Relaxed surfaces of TiO2 (Pbcn)

Miller indices refer to the conventional cell with roughly a = 4.5 Å, b = 5.5 Å, c = 4.9 Å. A slab's termination, or an adsorbate's site, needn't be the most stable one. Unless it was free, the lattice is the bulk crystal's, which may come from another functional.

A (121) slab (40 O and 20 Ti atoms), relaxed in r2SCAN:
60
Lattice="6.6789 0 0 -0.4936 8.6469 0 0 0 25.8094" pbc="T T F"
O 0.269 8.224 7.312
O 3.744 7.955 7.546
O 5.403 1.718 7.611
O 2.75 1.652 7.809
Ti 2.017 8.538 7.931
Ti 5.865 0.022 8.171
Ti 4.195 2.34 8.811
O 5.508 3.718 9.31
O 3.681 5.673 9.499
O 0.479 1.233 9.551
O 1.782 7.778 9.645
O 0.78 5.145 9.731
O 5.811 7.413 9.74
Ti 0.727 3.106 9.777
O 4.495 0.895 9.859
O 2.533 3.099 9.966
Ti 5.467 5.558 9.97
Ti 2.217 6.104 10.451
Ti 0.338 8.573 10.882
O 2.337 0.987 11.648
O 0.537 3.09 11.599
Ti 4.173 0.525 11.696
O 3.521 7.301 11.696
O 5.323 5.196 11.759
O 0.866 6.958 11.921
O 4.368 2.581 12.019
O 2.684 4.887 12.001
O 6.132 0.411 12.083
Ti 2.521 3.007 12.097
Ti 5.801 3.552 12.821
Ti 3.97 6.046 12.988
O 4.133 0.54 13.727
Ti 0.571 6.591 13.713
O 0.409 4.711 13.808
O 5.403 7.017 13.79
O 2.227 2.639 13.889
Ti 6.092 0.426 14.114
O 6.251 2.297 14.113
O 4.449 4.402 14.051
O 2.556 6.507 14.21
O 0.756 8.61 14.162
Ti 2.754 1.025 14.927
Ti 0.875 3.494 15.359
Ti 4.305 4.04 15.839
O 0.559 6.499 15.843
O 5.77 0.056 15.95
Ti 2.366 6.492 16.032
O 3.961 2.184 16.07
O 2.312 4.453 16.078
O 1.311 1.82 16.165
O 6.09 3.925 16.311
O 2.614 8.364 16.258
O 4.264 5.879 16.499
Ti 5.577 7.258 16.999
Ti 4.4 0.928 17.638
Ti 1.076 1.059 17.878
O 0.342 7.946 18
O 4.369 7.88 18.198
O 6.027 1.643 18.264
O 2.823 1.373 18.497
